Relaxed structures: I4/m Nb5Se4(110) on I-42d AgInS2(110)

4 cells of Nb5Se4(110) on 2 of AgInS2(110), with [1-11] along [1-11]; the film is strained by +0.2% and −3.5% in the plane and +1.3% along its normal. The learned potential PET-MAD placed the film on the substrate, for up to three pairs of terminations. DFT then relaxed up to 6 Å on each side of the interface, with the rest of the substrate held and the rest of the film rigid, and the same atoms of each slab alone.

The interface (22 Ag, 22 In, 40 Nb, 44 S and 32 Se atoms), relaxed in r2SCAN+rVV10:
160
Lattice="6.9847 0 0 2.9049 13.3603 0 0 0 50.4" pbc="T T F"
S 2.33 0.765 7.459
S 7.275 7.445 7.459
S 4.901 4.124 7.973
S 2.861 10.804 7.973
Ag 2.694 2.942 8.509
In 5.379 6.461 8.47
Ag 7.639 9.622 8.509
In 3.339 13.141 8.47
Ag 3.2 0.148 9.735
Ag 8.145 6.828 9.735
S 5.764 0.765 9.985
In 5.97 3.222 9.991
S 3.724 7.445 9.985
In 3.93 9.902 9.991
S 1.252 4.226 10.1
S 6.197 10.906 10.1
S 4.822 4.103 12.021
S 2.782 10.783 12.021
S 2.403 0.873 12.082
In 2.472 3.355 12.07
Ag 4.97 6.637 12.088
S 7.348 7.553 12.082
In 7.417 10.035 12.07
Ag 2.93 13.317 12.088
In 3.492 0 14.145
Ag 5.965 3.34 14.145
S 1.37 4.209 14.103
In 1.452 6.68 14.145
Ag 3.925 10.02 14.145
S 6.314 10.889 14.103
S 5.831 0.801 14.188
S 3.791 7.481 14.188
In 0 0 16.223
S 2.339 0.801 16.181
Ag 2.472 3.34 16.223
In 4.945 6.68 16.223
S 7.284 7.481 16.181
Ag 7.417 10.02 16.223
S 4.862 4.209 16.266
S 2.822 10.889 16.266
Ag 3.492 0 18.301
S 5.882 0.869 18.258
In 5.965 3.34 18.301
S 1.319 4.141 18.343
Ag 1.452 6.68 18.301
S 3.842 7.549 18.258
In 3.925 10.02 18.301
S 6.264 10.821 18.343
S 4.811 4.141 20.336
S 2.772 10.821 20.336
Ag 0 0 20.379
S 2.39 0.869 20.421
In 2.472 3.34 20.379
Ag 4.945 6.68 20.379
S 7.334 7.549 20.421
In 7.417 10.02 20.379
S 1.37 4.209 22.414
S 6.314 10.889 22.414
In 3.492 0 22.457
S 5.831 0.801 22.499
Ag 5.965 3.34 22.457
In 1.452 6.68 22.457
S 3.791 7.481 22.499
Ag 3.925 10.02 22.457
Ag 7.485 9.844 24.412
S 2.358 0.819 24.528
In 4.892 6.623 24.527
S 7.259 7.359 24.547
S 2.802 10.89 24.506
In 2.918 13.348 24.515
Ag 2.345 3.392 24.643
S 4.815 4.161 24.582
S 6.277 10.862 26.401
S 5.953 0.923 26.542
In 6.109 3.396 26.547
S 3.67 7.529 26.494
In 3.976 9.998 26.5
Ag 3.285 0.059 26.817
S 1.371 4.303 26.796
Ag 8.177 6.847 26.944
In 2.463 2.383 28.13
Ag 0.619 0.058 28.335
Ag 4.911 6.348 28.348
S 2.839 10.89 28.439
S 4.77 3.873 28.619
In 7.369 10.344 28.584
S 6.9 7.771 28.891
S 7.231 13.097 29.176
Se 4.636 13.337 30.948
Se 2.724 3.18 30.999
Se 3.356 6.676 30.956
Se 4.367 9.888 31
Nb 5.782 7.635 31.087
Nb 6.449 11.461 31.084
Nb 4.975 4.572 31.154
Nb 4.182 0.955 31.252
Se 6.384 2.362 31.735
Se 7.245 5.641 31.764
Se 7.861 9.162 31.77
Se 8.704 12.347 31.884
Nb 2.445 5.055 32.93
Nb 3.143 8.493 32.941
Nb 1.68 1.745 32.956
Nb 3.933 11.72 32.962
Nb 4.203 2.929 33.416
Nb 4.92 6.261 33.377
Nb 5.678 9.555 33.414
Nb 6.401 12.918 33.476
Nb 7.423 7.404 33.847
Nb 5.981 0.739 33.891
Nb 6.678 4.071 33.859
Nb 8.18 10.698 33.892
Se 1.24 0.08 35.001
Se 1.961 3.435 35.004
Se 2.7 6.768 34.954
Se 3.427 10.089 35.031
Nb 3.429 1.326 35.718
Nb 4.155 4.666 35.718
Nb 4.881 8.006 35.718
Nb 5.608 11.346 35.718
Se 5.784 2.521 35.841
Se 6.51 5.861 35.841
Se 7.237 9.201 35.841
Se 7.963 12.541 35.841
Se 2.317 1.603 38.069
Se 3.043 4.943 38.069
Se 3.77 8.283 38.069
Se 4.496 11.623 38.069
Nb 4.672 2.8 38.198
Nb 5.398 6.14 38.198
Nb 6.124 9.48 38.198
Nb 6.851 12.82 38.198
Se 6.131 0.714 38.896
Se 6.857 4.054 38.896
Se 7.583 7.394 38.896
Se 8.309 10.734 38.896
Nb 1.383 0.068 40.025
Nb 2.11 3.408 40.025
Nb 2.836 6.748 40.025
Nb 3.562 10.088 40.025
Nb 3.912 1.217 40.455
Nb 4.638 4.557 40.455
Nb 5.364 7.897 40.455
Nb 6.09 11.238 40.455
Nb 6.439 2.376 40.985
Nb 7.165 5.716 40.985
Nb 7.891 9.056 40.985
Nb 8.618 12.396 40.985
Se 1.683 1.735 42.131
Se 2.41 5.075 42.131
Se 3.136 8.415 42.131
Se 3.862 11.755 42.131
Nb 3.918 2.973 42.52
Nb 4.645 6.313 42.52
Nb 5.371 9.653 42.52
Nb 6.097 12.993 42.52
Se 5.472 0.868 43.002
Se 6.198 4.208 43.002
Se 6.925 7.548 43.002
Se 7.651 10.888 43.002

The strained slab of I4/m Nb5Se4(110) alone (40 Nb and 32 Se atoms), relaxed in r2SCAN+rVV10:
72
Lattice="6.9847 0 0 2.9049 13.3603 0 0 0 25.6" pbc="T T F"
Se 3.221 6.635 6.568
Se 4.674 13.315 6.568
Se 2.728 3.235 6.904
Se 4.181 9.915 6.904
Nb 4.067 0.971 7.338
Nb 4.87 4.696 7.328
Nb 5.52 7.652 7.338
Nb 6.322 11.376 7.328
Se 6.342 2.393 7.682
Se 7.794 9.073 7.682
Se 7.185 5.712 7.793
Se 8.637 12.392 7.793
Nb 1.689 1.548 8.769
Nb 2.534 5.25 8.79
Nb 3.142 8.228 8.769
Nb 3.986 11.93 8.79
Nb 4.198 2.899 9.348
Nb 5.65 9.579 9.348
Nb 5.005 6.238 9.524
Nb 6.457 12.918 9.524
Nb 6.675 4.011 9.847
Nb 8.127 10.691 9.847
Nb 6.008 0.777 9.852
Nb 7.461 7.457 9.852
Se 2.02 3.411 10.826
Se 3.472 10.091 10.825
Se 1.256 0.086 10.977
Se 2.709 6.766 10.977
Nb 3.435 1.332 11.713
Nb 4.161 4.672 11.713
Nb 4.887 8.012 11.713
Nb 5.614 11.352 11.713
Se 5.79 2.527 11.837
Se 6.516 5.867 11.837
Se 7.243 9.207 11.837
Se 7.969 12.547 11.837
Se 2.323 1.609 14.064
Se 3.049 4.949 14.064
Se 3.776 8.289 14.064
Se 4.502 11.629 14.064
Nb 4.678 2.806 14.194
Nb 5.404 6.146 14.194
Nb 6.13 9.486 14.194
Nb 6.857 12.826 14.194
Se 6.137 0.72 14.892
Se 6.863 4.06 14.892
Se 7.589 7.4 14.892
Se 8.315 10.74 14.892
Nb 1.389 0.074 16.02
Nb 2.116 3.414 16.02
Nb 2.842 6.755 16.02
Nb 3.568 10.095 16.02
Nb 3.918 1.224 16.45
Nb 4.644 4.564 16.45
Nb 5.37 7.904 16.45
Nb 6.096 11.244 16.45
Nb 6.445 2.382 16.98
Nb 7.171 5.723 16.98
Nb 7.897 9.062 16.98
Nb 8.624 12.403 16.98
Se 1.69 1.741 18.127
Se 2.416 5.081 18.127
Se 3.142 8.421 18.127
Se 3.868 11.761 18.127
Nb 3.925 2.979 18.515
Nb 4.651 6.319 18.515
Nb 5.377 9.659 18.515
Nb 6.103 12.999 18.515
Se 5.478 0.874 18.997
Se 6.204 4.214 18.997
Se 6.931 7.554 18.997
Se 7.657 10.895 18.997
